Relaxed structures from a DFT study of these cases:
- Mg in place of one Si atom in the top plane of the Si-terminated tetragonal WSi2(112) surface
- Mg in place of one Si atom 0.5 Å below the Si-terminated tetragonal WSi2(112) surface
- Mg in place of one Si atom 2.5 Å below the Si-terminated tetragonal WSi2(112) surface
- Mg in place of one Si atom 4.4 Å below the Si-terminated tetragonal WSi2(112) surface

They can include metastable forms, forms that only their symmetry keeps from distorting, and reference structures, such as a clean host or a free molecule. Many lattices were held, and may come from another functional. Learned potentials proposed many of the starting structures, and made any amorphous part.

A slab (1 Mg, 47 Si and 20 W atoms), relaxed in rev-vdW-DF2 with the first 20 atoms held:
68
Lattice="9.1245 0 0 -4.5622 9.0855 0 0 0 24" pbc="T T F"
Si 2.281 3.577 5.5
Si 6.843 3.577 5.5
Si -2.281 8.12 5.5
Si 2.281 8.12 5.5
Si 0 2.423 6.17
Si 4.562 2.423 6.17
Si 0 6.966 6.17
Si 4.562 6.966 6.17
W 2.281 1.302 6.821
W 6.843 1.302 6.821
W -2.281 5.844 6.821
W 2.281 5.844 6.821
Si 0 0.18 7.473
Si 4.562 0.18 7.473
Si 0 4.723 7.473
Si 4.562 4.723 7.473
Si 2.281 3.569 8.143
Si 6.843 3.569 8.143
Si -2.281 8.111 8.143
Si 2.281 8.111 8.143
W -0.002 2.438 8.812
W 4.564 2.438 8.812
W 0 6.978 8.811
W 4.561 6.977 8.81
Si 2.28 1.302 9.421
Si 6.843 1.302 9.419
Si -2.282 5.84 9.418
Si 2.28 5.841 9.418
Si 0.002 0.156 10.111
Si 4.563 0.156 10.111
Si -0.001 4.696 10.116
Si 4.568 4.696 10.116
W -2.281 8.107 10.744
W 2.281 3.57 10.754
W 6.844 3.566 10.779
W 2.282 8.109 10.756
Si -0.004 2.447 11.48
Si 4.566 2.447 11.48
Si 0 6.985 11.465
Si 4.563 6.983 11.464
Si 2.283 1.292 12.098
Si 6.845 1.294 12.094
Si -2.279 5.83 12.093
Si 2.283 5.832 12.1
W 0.018 0.153 12.716
W 4.548 0.154 12.714
W 0.011 4.702 12.741
W 4.556 4.701 12.74
Si 2.287 3.531 13.331
Si -2.277 8.09 13.336
Si 2.285 8.087 13.341
Si 6.841 3.55 13.427
Si 0.001 7.005 14.24
Si 4.559 7.003 14.241
Si -0.032 2.468 14.334
Si 4.6 2.471 14.348
W 6.848 1.181 14.611
W -2.275 5.866 14.631
W 2.286 1.263 14.662
W 2.287 5.805 14.658
Si -0.014 0.175 15.33
Si 4.554 0.174 15.326
Si -0.018 4.757 15.373
Si 4.582 4.755 15.374
Si 2.246 3.496 15.805
Si -2.372 8.042 15.843
Si 2.205 8.025 15.841
Mg 6.841 3.423 16.236

A slab (1 Mg, 47 Si and 20 W atoms), relaxed in rev-vdW-DF2 with the first 20 atoms held:
68
Lattice="9.1245 0 0 -4.5622 9.0855 0 0 0 24" pbc="T T F"
Si 2.281 3.577 5.5
Si 6.843 3.577 5.5
Si -2.281 8.12 5.5
Si 2.281 8.12 5.5
Si 0 2.423 6.17
Si 4.562 2.423 6.17
Si 0 6.966 6.17
Si 4.562 6.966 6.17
W 2.281 1.302 6.821
W 6.843 1.302 6.821
W -2.281 5.844 6.821
W 2.281 5.844 6.821
Si 0 0.18 7.473
Si 4.562 0.18 7.473
Si 0 4.723 7.473
Si 4.562 4.723 7.473
Si 2.281 3.569 8.143
Si 6.843 3.569 8.143
Si -2.281 8.111 8.143
Si 2.281 8.111 8.143
W 0 2.434 8.812
W 4.563 2.436 8.813
W 0 6.98 8.812
W 4.562 6.984 8.809
Si 2.278 1.299 9.419
Si 6.845 1.298 9.419
Si -2.281 5.843 9.415
Si 2.28 5.844 9.416
Si 0.001 0.159 10.144
Si 4.563 0.151 10.109
Si 0.002 4.695 10.11
Si 4.564 4.698 10.107
W 2.287 3.569 10.756
W 6.839 3.569 10.757
W -2.277 8.112 10.767
W 2.277 8.111 10.767
Si 4.562 6.988 11.437
Si 0.001 2.439 11.46
Si 4.564 2.439 11.457
Si -0.001 6.991 11.459
Si 2.286 1.295 12.092
Si 6.842 1.296 12.092
Si -2.273 5.841 12.094
Si 2.273 5.842 12.094
W 0.003 0.161 12.748
W 0 4.692 12.728
W 4.563 4.716 12.722
W 4.565 0.155 12.751
Si 2.287 3.551 13.341
Si 6.845 3.552 13.345
Si -2.311 8.119 13.38
Si 2.313 8.118 13.378
Si 4.565 6.941 14.106
Si -0.008 2.401 14.223
Si 4.557 2.481 14.243
Si 0.002 6.978 14.192
W 2.362 1.281 14.637
W 6.769 1.278 14.637
W -2.271 5.814 14.657
W 2.275 5.813 14.658
Si -0.024 4.721 15.335
Si 4.536 4.742 15.335
Si 4.563 0.153 15.372
Si 2.153 3.481 15.846
Si -2.155 8.058 15.837
Si 2.15 8.057 15.836
Si 6.68 3.487 15.855
Mg 0 0.287 15.955

A slab (1 Mg, 47 Si and 20 W atoms), relaxed in rev-vdW-DF2 with the first 20 atoms held:
68
Lattice="9.1245 0 0 -4.5622 9.0855 0 0 0 24" pbc="T T F"
Si 2.281 3.577 5.5
Si 6.843 3.577 5.5
Si -2.281 8.12 5.5
Si 2.281 8.12 5.5
Si 0 2.423 6.17
Si 4.562 2.423 6.17
Si 0 6.966 6.17
Si 4.562 6.966 6.17
W 2.281 1.302 6.821
W 6.843 1.302 6.821
W -2.281 5.844 6.821
W 2.281 5.844 6.821
Si 0 0.18 7.473
Si 4.562 0.18 7.473
Si 0 4.723 7.473
Si 4.562 4.723 7.473
Si 2.281 3.569 8.143
Si 6.843 3.569 8.143
Si -2.281 8.111 8.143
Si 2.281 8.111 8.143
W 0.007 2.433 8.809
W 4.554 2.434 8.809
W 0.003 6.984 8.804
W 4.56 6.985 8.805
Si 2.281 1.298 9.425
Si 6.843 1.294 9.416
Si -2.282 5.841 9.422
Si 2.28 5.841 9.417
Si 0.002 0.161 10.118
Si 4.562 0.161 10.118
Si 0.003 4.703 10.109
Si 4.563 4.702 10.111
W 6.844 3.566 10.689
W 2.282 3.556 10.753
W -2.281 8.097 10.761
W 2.28 8.118 10.761
Si -0.031 2.465 11.497
Si 4.601 2.465 11.497
Si -0.007 6.985 11.458
Si 4.57 6.984 11.459
Si 6.844 1.249 12.111
Si 2.28 1.292 12.092
Si -2.28 5.789 12.132
Si 2.282 5.844 12.093
W 0.011 0.15 12.742
W 4.551 0.155 12.744
W 0.073 4.749 12.708
W 4.492 4.741 12.718
Si 2.289 3.541 13.345
Si -2.28 8.072 13.347
Mg 6.875 3.484 13.367
Si 2.28 8.072 13.361
Si 4.545 6.997 14.228
Si -0.025 2.393 14.281
Si 4.537 2.42 14.251
Si -0.009 6.992 14.253
W 6.839 1.151 14.748
W 2.282 1.256 14.659
W -2.291 5.85 14.709
W 2.282 5.79 14.679
Si -0.115 4.717 15.326
Si -0.011 0.149 15.374
Si 4.511 0.158 15.366
Si 4.523 4.77 15.354
Si 1.93 3.464 15.823
Si 6.405 3.4 15.864
Si -2.424 8.017 15.862
Si 2.11 7.967 15.875

A slab (1 Mg, 47 Si and 20 W atoms), relaxed in rev-vdW-DF2 with the first 20 atoms held:
68
Lattice="9.1245 0 0 -4.5622 9.0855 0 0 0 24" pbc="T T F"
Si 2.281 3.577 5.5
Si 6.843 3.577 5.5
Si -2.281 8.12 5.5
Si 2.281 8.12 5.5
Si 0 2.423 6.17
Si 4.562 2.423 6.17
Si 0 6.966 6.17
Si 4.562 6.966 6.17
W 2.281 1.302 6.821
W 6.843 1.302 6.821
W -2.281 5.844 6.821
W 2.281 5.844 6.821
Si 0 0.18 7.473
Si 4.562 0.18 7.473
Si 0 4.723 7.473
Si 4.562 4.723 7.473
Si 2.281 3.569 8.143
Si 6.843 3.569 8.143
Si -2.281 8.111 8.143
Si 2.281 8.111 8.143
W 0.008 2.432 8.809
W 4.555 2.433 8.809
W 0.003 6.985 8.804
W 4.56 6.985 8.804
Si 2.281 1.298 9.426
Si 6.843 1.294 9.416
Si -2.282 5.842 9.421
Si 2.281 5.841 9.418
Si 0.004 0.161 10.118
Si 4.563 0.161 10.118
Si 0.004 4.701 10.11
Si 4.563 4.702 10.11
W 6.845 3.565 10.686
W 2.283 3.555 10.75
W -2.28 8.096 10.762
W 2.282 8.116 10.762
Si -0.033 2.463 11.501
Si 4.598 2.463 11.501
Si -0.006 6.985 11.461
Si 4.57 6.986 11.462
Si 6.846 1.244 12.112
Si 2.284 1.292 12.095
Si -2.278 5.786 12.128
Si 2.285 5.841 12.093
W 0.013 0.149 12.745
W 4.553 0.149 12.743
W 0.076 4.745 12.71
W 4.494 4.746 12.711
Si 2.284 3.538 13.345
Si -2.277 8.071 13.344
Mg 6.847 3.477 13.35
Si 2.284 8.07 13.36
Si 0.001 2.414 14.305
Si 4.572 2.414 14.303
Si 0.005 6.98 14.252
Si 4.557 6.978 14.252
W 6.847 1.157 14.748
W 2.287 1.26 14.658
W -2.275 5.843 14.705
W 2.286 5.788 14.682
Si -0.034 4.693 15.326
Si 4.607 4.694 15.327
Si 0.013 0.14 15.366
Si 4.534 0.137 15.36
Si 2.288 3.482 15.851
Si 6.85 3.454 15.881
Si -2.34 8.025 15.86
Si 2.216 7.977 15.88

A slab (1 Mg, 47 Si and 20 W atoms), relaxed in rev-vdW-DF2 with the first 20 atoms held:
68
Lattice="9.1245 0 0 -4.5622 9.0855 0 0 0 24" pbc="T T F"
Si 2.281 3.577 5.5
Si 6.843 3.577 5.5
Si -2.281 8.12 5.5
Si 2.281 8.12 5.5
Si 0 2.423 6.17
Si 4.562 2.423 6.17
Si 0 6.966 6.17
Si 4.562 6.966 6.17
W 2.281 1.302 6.821
W 6.843 1.302 6.821
W -2.281 5.844 6.821
W 2.281 5.844 6.821
Si 0 0.18 7.473
Si 4.562 0.18 7.473
Si 0 4.723 7.473
Si 4.562 4.723 7.473
Si 2.281 3.569 8.143
Si 6.843 3.569 8.143
Si -2.281 8.111 8.143
Si 2.281 8.111 8.143
W 4.562 2.445 8.733
W 0.001 2.424 8.795
W -0.001 6.986 8.805
W 4.562 6.967 8.815
Si 2.309 1.315 9.44
Si 6.816 1.315 9.44
Si -2.286 5.839 9.418
Si 2.284 5.839 9.418
Si 0.002 0.155 10.11
Si 4.565 0.15 10.133
Si 0 4.702 10.11
Si 4.563 4.653 10.141
W 2.213 3.599 10.743
W 6.91 3.598 10.74
W -2.288 8.1 10.758
W 2.287 8.101 10.757
Si 0.001 2.432 11.468
Mg 4.564 2.417 11.519
Si 0 6.967 11.455
Si 4.563 6.982 11.455
Si 2.279 1.268 12.115
Si 6.843 1.267 12.113
Si -2.276 5.835 12.102
Si 2.271 5.835 12.101
W 4.56 0.068 12.801
W -0.001 0.154 12.754
W -0.003 4.692 12.761
W 4.559 4.789 12.8
Si 2.321 3.533 13.315
Si 6.812 3.533 13.311
Si -2.279 8.072 13.349
Si 2.29 8.073 13.35
Si -0.024 2.455 14.232
Si -0.022 6.975 14.237
Si 4.538 6.977 14.223
Si 4.539 2.442 14.277
W 2.27 1.241 14.679
W 6.854 1.239 14.678
W -2.281 5.777 14.678
W 2.281 5.783 14.678
Si -0.045 0.2 15.387
Si 4.508 0.182 15.418
Si -0.048 4.73 15.384
Si 4.514 4.734 15.418
Si 2.013 3.447 15.804
Si 6.581 3.44 15.804
Si -2.578 7.973 15.819
Si 2.006 7.986 15.825
